Relaxed structures from a DFT study of an O vacancy near the interface of SiO2 on Si(111)

They can include metastable forms and reference structures, such as a clean host or a free molecule. Learned potentials proposed many of the starting structures, and made any amorphous part.

A periodic cell (H6O84Si182, charge +2), relaxed in HSE06:
272
Lattice="11.5491 0 0 0 13.3358 0 -0.2515 0.7446 30.4363" pbc="T T T"
Si 9.489 3.635 0.59
Si 7.588 0.176 0.697
Si 11.408 0.266 0.713
Si 3.693 6.949 0.71
Si 11.53 6.896 0.734
Si 1.817 10.257 0.705
Si 5.579 10.335 0.678
Si 9.573 10.263 0.671
Si 1.948 3.538 0.831
Si 7.582 6.829 0.808
Si 3.758 0.368 0.886
Si 5.548 3.52 1.069
Si 7.562 9.156 1.323
Si 7.608 2.431 1.413
Si 11.436 2.508 1.403
Si 1.811 12.493 1.435
Si 5.594 5.828 1.541
Si 9.566 5.812 1.504
Si 11.461 9.13 1.498
Si 3.726 9.16 1.512
Si 9.518 12.458 1.52
Si 1.855 5.775 1.553
Si 5.656 12.499 1.558
Si 3.677 2.437 1.949
Si 7.593 9.147 3.736
Si 7.6 2.473 3.82
Si 11.448 2.495 3.807
Si 11.448 9.134 3.849
Si 1.822 12.487 3.82
Si 1.839 5.794 3.902
Si 5.649 5.801 3.899
Si 9.555 5.798 3.857
Si 3.748 9.145 3.86
Si 5.675 12.482 3.903
Si 9.523 12.473 3.866
Si 3.743 2.472 4.21
Si 9.531 1.369 4.613
Si 7.608 4.699 4.61
Si 1.824 8.031 4.64
Si 5.686 8.05 4.617
Si 9.504 8.039 4.602
Si 7.601 11.341 4.624
Si 3.734 11.37 4.645
Si 11.454 11.362 4.625
Si 1.761 1.336 4.708
Si 5.72 1.346 4.723
Si 11.457 4.689 4.659
Si 3.745 4.734 4.766
Si 9.529 1.37 6.981
Si 7.612 4.704 6.972
Si 11.461 4.694 7.007
Si 1.833 8.031 6.989
Si 5.691 8.041 6.981
Si 9.521 8.034 6.974
Si 7.612 11.348 6.984
Si 3.746 11.369 7.005
Si 11.452 11.365 6.983
Si 1.791 1.345 7.056
Si 5.712 1.353 7.058
Si 3.759 4.72 7.086
Si 7.629 0.228 7.788
Si 11.418 0.233 7.812
Si 3.752 0.254 7.799
Si 1.823 3.583 7.801
Si 5.704 3.592 7.783
Si 9.526 3.591 7.762
Si 3.762 6.949 7.796
Si 7.602 6.924 7.776
Si 11.454 6.927 7.762
Si 1.816 10.249 7.771
Si 9.535 10.249 7.778
Si 5.68 10.26 7.774
Si 1.835 3.588 10.145
Si 5.718 3.592 10.123
Si 9.535 3.596 10.109
Si -0.076 6.928 10.121
Si 3.769 6.933 10.138
Si 7.608 6.928 10.142
Si 1.816 10.24 10.12
Si 5.69 10.261 10.132
Si 9.543 10.258 10.143
Si 7.623 13.569 10.136
Si 3.762 0.258 10.162
Si 11.429 13.574 10.165
Si 3.785 2.508 10.894
Si 7.633 2.458 10.892
Si 11.443 2.478 10.892
Si 1.848 5.813 10.915
Si 5.68 5.803 10.92
Si 9.548 5.823 10.885
Si 3.753 9.155 10.889
Si 7.618 9.157 10.92
Si 1.822 12.456 10.892
Si 5.693 12.476 10.935
Si 11.448 9.133 10.951
Si 9.511 12.465 10.978
Si -0.092 2.482 13.231
Si 3.808 2.538 13.238
Si 7.654 2.456 13.236
Si 9.572 5.827 13.229
Si 3.754 9.152 13.225
Si 1.824 12.441 13.233
Si 1.868 5.812 13.274
Si 5.68 5.792 13.276
Si -0.107 9.126 13.325
Si 7.63 9.164 13.28
Si 5.698 12.481 13.301
Si 9.494 12.478 13.345
Si 1.876 1.368 13.839
Si 7.656 4.69 13.932
Si 5.687 8.04 13.946
Si 5.707 1.397 14.017
Si -0.065 4.7 14.017
Si 3.759 11.355 14.025
Si 9.563 1.382 14.111
Si 1.858 8.03 14.05
Si 9.502 8.007 14.125
Si 11.426 11.366 14.064
Si 3.76 4.724 14.18
Si 7.579 11.349 14.19
Si 1.926 1.348 16.121
Si 7.692 4.656 16.244
Si 5.688 8.042 16.26
Si 5.709 1.411 16.358
Si -0.025 4.716 16.362
Si 1.877 8.035 16.402
Si 3.737 11.342 16.37
Si 11.38 11.366 16.416
Si 9.6 1.409 16.496
Si 9.47 7.944 16.515
Si 3.769 4.735 16.621
Si 7.545 11.332 16.609
Si 3.794 13.582 17.021
Si 1.809 3.458 17.137
Si 5.796 3.641 17.146
Si 7.445 6.788 17.145
Si 1.766 10.272 17.092
Si 0.062 13.627 17.052
Si 9.616 3.677 17.23
Si -0.046 6.929 17.16
Si 7.605 13.647 17.159
Si 3.849 7.05 17.299
Si 5.556 10.154 17.269
Si 9.499 10.166 17.28
H 3.748 13.614 18.5
O 0.523 0.473 18.636
O 1.511 3.012 18.716
O 6.92 6.464 18.7
O 1.655 10.299 18.725
O 7.432 0.548 18.785
O 6.136 3.874 18.755
O 9.739 3.903 18.871
O 4.138 7.439 18.902
O 5.248 9.847 18.882
O 9.596 9.955 18.927
Si 1.19 1.648 19.524
Si 0.175 6.818 19.487
Si 6.571 5.168 19.633
Si 4.544 8.722 19.841
H 1.219 5.835 19.854
O 10.268 6.267 20.042
O 8.016 11.681 20.034
O 0.617 8.273 20.109
Si 1.626 9.55 20.143
Si 8.046 13.284 20.131
O 2.544 1.112 20.228
Si 9.53 4.821 20.198
Si 8.932 10.388 20.328
O 9.545 13.818 20.344
O 7.937 4.902 20.452
O 3.153 9.186 20.523
O 0.146 1.914 20.725
O 5.325 5.369 20.666
O 7.996 9.254 20.983
O 5.546 8.483 21.121
O 1.126 10.631 21.228
Si 10.654 0.897 21.425
O 10.056 10.72 21.42
O 7.211 13.749 21.401
O 4.781 1.37 21.503
O 10.134 4.165 21.532
Si 3.185 1.47 21.649
O -0.144 12.898 21.926
Si 6.746 9.156 21.994
Si -0.113 11.287 21.996
O 2.757 2.964 22.115
Si 5.202 5.503 22.266
Si 6.027 0.836 22.357
O 1.412 6.794 22.566
O 6.335 10.601 22.603
O 10.049 1.777 22.657
O 6.661 6.052 22.679
O 3.966 6.437 22.766
O 2.672 13.778 22.804
Si 10.475 3.338 22.852
H 0.616 7.201 22.904
O 5.118 4.093 23.069
O 0.465 3.424 23.236
O 5.568 12.952 23.284
O 6.588 1.961 23.36
O 7.207 8.391 23.37
Si 2.03 3.39 23.5
O 0.003 10.859 23.544
Si 2.568 6.337 23.596
Si 6.043 11.544 23.866
Si 7.068 6.906 23.961
Si 6.01 3.247 24.093
O 9.763 4.003 24.145
O 2.475 4.806 24.074
Si 2.309 0.709 24.356
O 2.402 2.292 24.634
O 8.433 6.304 24.644
O 0.781 13.622 24.629
O 7.257 4.016 24.743
O 4.836 11.026 24.802
Si 0.722 10.578 24.941
O 2.305 10.857 24.944
O 7.33 11.752 24.861
H 9.867 13.132 24.867
Si 8.654 4.734 25.006
O 5.821 6.732 25.004
O 2.366 7.152 24.998
O 0.558 9.025 25.298
O 3.317 13.233 25.32
O 5.114 2.858 25.397
Si 3.554 11.651 25.557
Si 11.151 13.064 25.558
O 0.028 11.571 26.025
Si 1.466 7.942 26.073
Si 7.551 11.937 26.444
O 9.025 4.532 26.603
Si 5.766 6.43 26.582
O 11.061 0.668 26.892
Si 5.349 3.377 26.888
O 8.948 11.267 26.905
O 7.608 13.525 26.855
O 5.925 4.87 26.969
O 0.352 7.132 26.962
O 7.035 7.247 27.107
O 2.458 8.612 27.169
O 3.765 11.472 27.158
O 4.382 6.86 27.255
O 6.368 11.281 27.289
O 6.431 2.447 27.671
O 3.94 3.321 27.698
O 10.657 9.382 27.834
O 9.006 2.117 27.946
O 11.054 3.218 27.888
Si 9.531 3.819 27.918
Si 7.494 1.306 27.984
O 9.463 7.058 28.03
Si 3.736 8.117 28.019
Si 5 10.871 28.011
Si 10.704 1.632 28.066
Si 10.913 7.787 28.069
O 4.855 9.27 28.087
Si 9.352 10.297 28.134
Si 7.987 7.673 28.298
O 8.124 9.275 28.402
Si 3.545 3.209 29.234
O 9.128 4.418 29.334
O 7.346 0.759 29.469
O 11.042 1.012 29.474
O -0.031 7.56 29.542
O 3.328 7.666 29.507
O 9.524 11.187 29.468
O 5.053 11.423 29.52
O 7.293 7.16 29.646
H 1.576 10.974 29.65
O 3.608 1.686 29.729
O 2.253 4.049 29.674
H 4.831 4.006 29.881

A periodic cell (H6O84Si182, charge +1, net moment 1 μB), relaxed in HSE06:
272
Lattice="11.5491 0 0 0 13.3358 0 -0.2515 0.7446 30.4363" pbc="T T T"
Si 9.509 3.626 0.53
Si 7.599 0.186 0.64
Si 11.464 0.294 0.707
Si 11.53 6.913 0.734
Si 3.697 6.95 0.714
Si 1.821 10.273 0.722
Si 5.582 10.345 0.672
Si 9.572 10.271 0.668
Si 7.584 6.837 0.815
Si 3.756 0.382 0.884
Si 1.921 3.549 0.879
Si 5.537 3.518 1.004
Si 7.562 9.165 1.33
Si 7.611 2.441 1.364
Si 11.421 2.516 1.447
Si 5.596 5.821 1.532
Si 9.571 5.8 1.479
Si 11.461 9.143 1.502
Si 3.731 9.165 1.507
Si 1.828 12.501 1.475
Si 5.67 12.518 1.532
Si 9.542 12.485 1.468
Si 1.851 5.792 1.564
Si 3.688 2.453 1.943
Si 7.595 9.156 3.736
Si 7.601 2.48 3.78
Si 11.448 2.504 3.829
Si 9.559 5.802 3.835
Si 11.451 9.144 3.85
Si 1.836 12.491 3.843
Si 9.533 12.486 3.825
Si 1.84 5.805 3.909
Si 5.652 5.803 3.889
Si 3.753 9.152 3.856
Si 5.68 12.491 3.882
Si 3.75 2.478 4.203
Si 9.524 1.374 4.603
Si 7.613 4.7 4.593
Si 1.828 8.042 4.642
Si 9.507 8.04 4.593
Si 5.69 8.052 4.611
Si 3.75 11.375 4.649
Si 7.612 11.357 4.606
Si 11.453 11.374 4.62
Si 1.768 1.346 4.714
Si 5.73 1.354 4.709
Si 11.457 4.701 4.665
Si 3.749 4.739 4.763
Si 5.718 1.357 7.046
Si 9.527 1.373 6.972
Si 7.616 4.706 6.958
Si 11.462 4.704 7.01
Si 1.837 8.039 6.989
Si 5.695 8.045 6.975
Si 9.524 8.037 6.966
Si 3.756 11.373 7.006
Si 7.619 11.357 6.969
Si 11.453 11.372 6.977
Si 1.798 1.351 7.058
Si 3.764 4.724 7.083
Si 7.631 0.232 7.786
Si 11.419 0.24 7.807
Si 3.76 0.259 7.797
Si 1.827 3.59 7.801
Si 5.709 3.596 7.776
Si 9.528 3.594 7.757
Si 7.606 6.925 7.769
Si 11.456 6.936 7.763
Si 3.766 6.954 7.793
Si 1.82 10.257 7.766
Si 5.691 10.264 7.77
Si 9.537 10.254 7.772
Si 1.839 3.592 10.144
Si 5.723 3.595 10.117
Si 9.537 3.599 10.104
Si -0.074 6.934 10.121
Si 3.773 6.937 10.134
Si 7.612 6.93 10.135
Si 1.819 10.245 10.116
Si 5.696 10.264 10.129
Si 9.545 10.261 10.137
Si 7.625 13.572 10.134
Si 3.767 0.261 10.16
Si 11.43 13.577 10.16
Si 3.79 2.511 10.892
Si 7.636 2.46 10.891
Si 11.445 2.481 10.889
Si 1.852 5.817 10.914
Si 5.683 5.806 10.915
Si 9.551 5.825 10.883
Si 3.757 9.159 10.885
Si 7.623 9.158 10.918
Si 1.824 12.46 10.89
Si 5.696 12.478 10.936
Si 11.451 9.139 10.95
Si 9.514 12.467 10.976
Si -0.09 2.483 13.229
Si 3.813 2.538 13.236
Si 7.657 2.457 13.236
Si 9.574 5.829 13.228
Si 3.756 9.153 13.222
Si 1.824 12.442 13.233
Si 1.871 5.815 13.273
Si 5.682 5.793 13.271
Si -0.105 9.129 13.325
Si 7.633 9.163 13.278
Si 5.699 12.481 13.301
Si 9.496 12.478 13.344
Si 1.88 1.369 13.835
Si 7.657 4.691 13.929
Si 5.689 8.041 13.945
Si 5.712 1.398 14.02
Si -0.062 4.701 14.015
Si 3.76 11.355 14.027
Si 9.567 1.381 14.114
Si 1.861 8.032 14.051
Si 9.505 8.008 14.128
Si 11.426 11.367 14.07
Si 3.762 4.725 14.178
Si 7.58 11.349 14.189
Si 1.931 1.347 16.116
Si 7.692 4.655 16.24
Si 5.69 8.04 16.258
Si 5.715 1.409 16.362
Si -0.023 4.713 16.359
Si 1.878 8.034 16.403
Si 3.735 11.34 16.372
Si 11.376 11.363 16.425
Si 9.605 1.404 16.502
Si 9.473 7.944 16.52
Si 3.77 4.734 16.618
Si 7.543 11.33 16.606
Si 3.797 13.581 17.019
Si 1.812 3.455 17.136
Si 5.797 3.641 17.147
Si 7.447 6.787 17.145
Si 1.763 10.27 17.099
Si 0.073 13.624 17.057
Si 9.616 3.675 17.223
Si -0.044 6.925 17.161
Si 7.609 13.642 17.168
Si 3.851 7.049 17.299
Si 5.555 10.151 17.271
Si 9.489 10.165 17.294
H 3.747 13.615 18.497
O 0.559 0.465 18.632
O 1.52 3.008 18.713
O 6.919 6.464 18.698
O 1.651 10.296 18.731
O 7.435 0.528 18.793
O 6.135 3.877 18.753
O 9.733 3.904 18.86
O 4.141 7.436 18.9
O 5.25 9.84 18.883
O 9.559 9.959 18.939
Si 1.215 1.642 19.529
Si 0.175 6.809 19.489
Si 6.569 5.17 19.636
Si 4.548 8.716 19.846
H 1.217 5.823 19.854
O 10.266 6.261 20.036
O 0.619 8.265 20.106
O 7.997 11.681 20.088
O 2.577 1.125 20.228
Si 9.529 4.814 20.194
Si 1.626 9.543 20.15
Si 8.052 13.287 20.151
O 9.563 13.801 20.327
O 7.937 4.9 20.448
Si 8.915 10.382 20.357
O 3.154 9.179 20.519
O 0.162 1.898 20.719
O 5.322 5.376 20.664
O 7.994 9.237 21.015
O 5.546 8.475 21.124
O 1.127 10.616 21.239
Si 10.667 0.883 21.419
O 10.062 10.705 21.423
O 7.24 13.81 21.411
O 4.806 1.4 21.517
O 10.141 4.141 21.509
Si 3.209 1.479 21.659
O -0.134 12.882 21.912
Si 6.735 9.142 22.023
Si -0.112 11.274 22.012
O 2.752 2.963 22.125
Si 5.206 5.504 22.269
Si 6.049 0.862 22.38
O 10.053 1.763 22.641
O 1.406 6.774 22.572
O 6.328 10.597 22.6
O 6.659 6.069 22.671
Si 10.458 3.329 22.849
O 3.959 6.425 22.769
O 2.702 13.772 22.797
H 0.606 7.163 22.924
O 5.145 4.09 23.055
O 0.449 3.435 23.228
O 5.587 12.951 23.264
O 6.595 1.97 23.407
O 7.162 8.383 23.411
Si 2.011 3.379 23.509
Si 2.564 6.321 23.607
O -0.007 10.84 23.552
Si 6.05 11.546 23.867
Si 7.062 6.882 23.986
Si 6.012 3.268 24.127
O 9.715 3.992 24.108
O 2.474 4.789 24.084
Si 2.306 0.684 24.348
O 2.36 2.269 24.635
O 8.44 6.298 24.635
O 0.79 13.549 24.583
O 7.246 4.031 24.804
O 4.83 11.029 24.785
O 2.302 10.862 24.934
O 7.333 11.742 24.855
O 5.821 6.649 25.029
O 2.358 7.14 25.001
Si 0.717 10.587 24.956
Si 8.671 4.732 25.051
H 9.894 13.242 25.051
O 0.568 9.029 25.305
O 3.325 13.23 25.321
O 5.036 2.895 25.371
Si 3.554 11.645 25.555
Si 11.216 13.108 25.657
O 0.033 11.569 26.047
Si 1.464 7.939 26.08
Si 7.532 11.96 26.445
O 9.127 4.594 26.602
Si 5.764 6.343 26.613
O 7.495 13.529 26.837
Si 5.199 3.325 26.902
O 8.935 11.296 26.91
O 11.309 0.7 26.968
O 5.873 4.785 27.03
O 0.351 7.137 26.97
O 7.047 7.145 27.124
O 2.473 8.595 27.168
O 3.764 11.446 27.153
O 4.387 6.827 27.27
O 6.364 11.228 27.26
O 3.744 3.389 27.649
O 6.047 2.239 27.728
O 8.647 2.314 27.802
O 11.059 3.209 27.836
O 10.64 9.382 27.811
Si 7.379 1.352 27.947
Si 9.504 3.673 27.877
Si 3.744 8.091 28.022
Si 5.006 10.847 28.001
Si 0.193 1.751 28.102
O 9.47 7.061 28.078
Si 10.911 7.793 28.076
O 4.859 9.245 28.095
Si 9.33 10.292 28.109
Si 7.984 7.655 28.295
O 8.097 9.262 28.337
Si 3.409 3.201 29.189
O 9.227 4.394 29.311
O 7.313 0.744 29.44
O 11.224 1.104 29.501
O -0.007 7.606 29.547
O 3.326 7.652 29.513
O 9.505 11.142 29.468
O 5.059 11.405 29.51
O 3.542 1.698 29.726
O 2.17 4.069 29.708
O 7.275 7.188 29.655
H 1.577 11.006 29.667
H 4.748 4.005 29.855

A periodic cell (H6O84Si182), relaxed in HSE06:
272
Lattice="11.5491 0 0 0 13.3358 0 -0.2515 0.7446 30.4363" pbc="T T T"
Si 9.581 3.612 0.546
Si 7.606 0.224 0.646
Si 11.48 0.307 0.725
Si 0.023 6.92 0.734
Si 3.76 6.961 0.745
Si 1.842 10.294 0.749
Si 9.555 10.253 0.663
Si 5.592 10.36 0.69
Si 3.719 0.398 0.787
Si 1.989 3.521 0.771
Si 5.69 3.612 0.821
Si 7.623 6.882 0.864
Si 7.666 2.481 1.391
Si 7.568 9.19 1.385
Si 9.548 12.486 1.436
Si 11.495 2.532 1.463
Si 1.897 5.767 1.511
Si 9.613 5.805 1.472
Si 3.748 9.175 1.532
Si 11.474 9.154 1.486
Si 1.84 12.515 1.515
Si 5.651 12.555 1.484
Si 5.664 5.832 1.578
Si 3.835 2.513 1.752
Si 7.657 2.483 3.781
Si 11.485 2.51 3.833
Si 9.589 5.808 3.831
Si 7.609 9.173 3.774
Si 11.47 9.153 3.839
Si 5.685 12.514 3.845
Si 9.552 12.49 3.803
Si 1.875 5.796 3.867
Si 5.687 5.831 3.91
Si 3.774 9.166 3.876
Si 1.846 12.501 3.866
Si 3.802 2.493 4.042
Si 9.563 1.376 4.603
Si 7.644 4.706 4.596
Si 1.846 8.035 4.62
Si 9.531 8.047 4.592
Si 5.707 8.066 4.64
Si 7.62 11.385 4.594
Si 11.464 11.378 4.62
Si 1.834 1.377 4.675
Si 5.754 1.377 4.672
Si 3.781 4.728 4.725
Si 11.491 4.711 4.657
Si 3.77 11.392 4.651
Si 1.838 1.37 7.026
Si 5.734 1.369 7.016
Si 9.558 1.374 6.967
Si 7.643 4.713 6.955
Si 11.487 4.713 7.002
Si 1.853 8.039 6.972
Si 9.544 8.045 6.965
Si 5.712 8.059 6.992
Si 3.776 11.384 7.006
Si 7.631 11.375 6.96
Si 11.467 11.376 6.974
Si 3.784 4.72 7.051
Si 7.647 0.248 7.775
Si 3.785 0.272 7.79
Si 11.458 0.252 7.788
Si 1.851 3.598 7.794
Si 5.729 3.602 7.763
Si 9.554 3.598 7.751
Si 3.781 6.95 7.778
Si 7.626 6.931 7.769
Si 11.475 6.942 7.763
Si 1.837 10.259 7.755
Si 5.708 10.278 7.777
Si 9.548 10.264 7.766
Si 11.455 0.247 10.144
Si 1.856 3.598 10.137
Si 5.737 3.599 10.105
Si 9.555 3.603 10.099
Si -0.06 6.939 10.12
Si 3.784 6.936 10.122
Si 7.627 6.934 10.134
Si 1.832 10.247 10.108
Si 5.71 10.273 10.132
Si 9.556 10.267 10.132
Si 7.637 13.581 10.124
Si 3.783 0.268 10.154
Si -0.086 2.484 10.884
Si 3.806 2.518 10.889
Si 7.651 2.468 10.887
Si 1.864 5.821 10.913
Si 5.695 5.809 10.909
Si 9.564 5.829 10.884
Si -0.087 9.144 10.948
Si 3.769 9.16 10.879
Si 7.636 9.162 10.919
Si 1.841 12.462 10.886
Si 5.711 12.487 10.936
Si 9.531 12.476 10.962
Si -0.078 2.485 13.223
Si 3.823 2.542 13.232
Si 7.667 2.461 13.233
Si 9.581 5.832 13.23
Si 3.764 9.153 13.218
Si 1.833 12.442 13.23
Si 1.879 5.817 13.272
Si 5.689 5.795 13.266
Si -0.099 9.132 13.326
Si 7.642 9.163 13.278
Si 5.708 12.486 13.3
Si 9.507 12.482 13.334
Si 1.89 1.371 13.834
Si 7.662 4.694 13.933
Si 5.696 8.041 13.946
Si 5.72 1.402 14.02
Si -0.055 4.702 14.013
Si 3.768 11.355 14.026
Si 9.578 1.384 14.109
Si 1.867 8.034 14.054
Si 9.511 8.01 14.136
Si -0.117 11.37 14.073
Si 3.77 4.727 14.177
Si 7.59 11.351 14.182
Si 1.937 1.347 16.115
Si 7.687 4.655 16.246
Si 5.69 8.037 16.262
Si 5.721 1.409 16.362
Si -0.024 4.711 16.356
Si 1.878 8.033 16.407
Si 3.735 11.337 16.372
Si 11.373 11.361 16.431
Si 9.613 1.402 16.497
Si 9.47 7.94 16.531
Si 3.771 4.733 16.618
Si 7.543 11.325 16.597
Si 3.803 13.579 17.019
Si 1.81 3.456 17.135
Si 1.761 10.269 17.103
Si 0.081 13.623 17.06
Si 5.794 3.638 17.156
Si 9.612 3.673 17.22
Si 7.439 6.781 17.165
Si -0.044 6.921 17.166
Si 7.617 13.636 17.156
Si 3.851 7.047 17.304
Si 5.554 10.148 17.273
Si 9.482 10.162 17.307
H 3.752 13.614 18.498
O 0.576 0.465 18.634
O 1.51 3.016 18.713
O 6.895 6.455 18.713
O 1.643 10.297 18.735
O 7.447 0.513 18.78
O 6.12 3.874 18.765
O 9.72 3.904 18.857
O 4.143 7.432 18.907
O 5.25 9.836 18.886
O 9.528 9.956 18.953
Si 1.222 1.648 19.532
Si 0.171 6.803 19.495
Si 6.55 5.161 19.658
H 1.212 5.82 19.867
Si 4.547 8.714 19.853
O 10.26 6.254 20.038
O 0.612 8.262 20.103
O 7.98 11.68 20.12
Si 8.051 13.287 20.149
O 2.594 1.156 20.228
Si 9.518 4.809 20.195
Si 1.619 9.54 20.153
O 9.569 13.785 20.32
Si 8.898 10.378 20.379
O 7.928 4.9 20.455
O 3.149 9.177 20.516
O 0.165 1.89 20.721
O 5.314 5.343 20.703
O 5.537 8.481 21.136
O 7.986 9.234 21.053
O 1.122 10.607 21.245
Si 10.668 0.873 21.416
O 10.059 10.699 21.429
O 7.23 13.85 21.382
O 4.809 1.468 21.54
O 10.13 4.121 21.499
Si 3.209 1.517 21.667
O -0.131 12.873 21.905
Si -0.115 11.266 22.023
O 2.704 2.988 22.132
Si 6.717 9.143 22.053
Si 5.186 5.478 22.312
Si 6.063 0.909 22.378
O 10.041 1.745 22.634
O 1.391 6.805 22.596
O 6.32 10.608 22.613
O 6.632 6.057 22.711
O 3.938 6.412 22.785
O 2.712 13.79 22.789
Si 10.41 3.318 22.854
H 0.607 7.217 22.959
O 5.113 4.084 23.129
O 5.599 12.985 23.244
O 0.394 3.456 23.256
O 6.646 2.014 23.387
O 7.112 8.376 23.445
Si 1.959 3.392 23.52
Si 2.544 6.331 23.63
O -0.013 10.83 23.559
Si 6.048 11.581 23.866
Si 7.02 6.873 24.032
O 9.609 3.964 24.08
O 2.425 4.799 24.1
Si 5.99 3.237 24.186
Si 2.292 0.687 24.336
O 0.783 13.51 24.54
O 2.302 2.271 24.63
O 8.411 6.294 24.655
O 4.824 11.07 24.78
O 7.33 11.783 24.848
O 7.179 4.042 24.906
O 2.299 10.879 24.939
O 2.358 7.155 25.02
Si 0.713 10.598 24.967
Si 8.628 4.726 25.081
O 5.795 6.64 25.087
O 0.571 9.039 25.314
O 3.312 13.251 25.319
O 5.004 2.719 25.355
H 9.978 13.491 25.425
Si 3.548 11.668 25.564
Si -0.194 13.162 25.787
Si 1.459 7.949 26.103
O 0.03 11.573 26.061
Si 7.528 12.002 26.442
O 9.163 4.606 26.6
Si 5.667 6.212 26.649
O 7.492 13.566 26.833
Si 4.955 3.148 26.914
O 8.926 11.321 26.896
O 5.542 4.65 26.996
O 0.339 7.133 26.966
O 0.304 13.996 27.066
O 7.037 6.79 27.242
O 2.451 8.611 27.198
O 3.761 11.471 27.159
O 4.344 6.839 27.286
O 6.355 11.281 27.255
O 3.458 3.083 27.507
O 11.009 3.099 27.731
O 5.887 2.142 27.759
O 8.501 2.399 27.787
O 10.598 9.358 27.782
Si 9.496 3.652 27.87
Si 7.287 1.374 27.956
Si 3.745 8.118 28.033
O 8.023 9.167 28.047
O 4.877 9.257 28.019
Si 9.252 10.228 28.038
Si 5.01 10.86 27.995
O 9.474 7.02 28.116
Si 10.898 7.78 28.08
Si 0.362 1.819 28.182
Si 7.961 7.569 28.268
Si 2.481 2.641 28.722
O 9.324 4.366 29.321
O 7.315 0.759 29.446
O 11.264 1.14 29.517
O 0.009 7.633 29.539
O 3.374 7.732 29.543
O 9.355 10.999 29.45
O 5.067 11.367 29.517
O 3.28 1.524 29.619
O 2.085 3.97 29.608
O 7.296 7.302 29.695
H 1.613 11.036 29.694
H 5.275 4.369 29.778
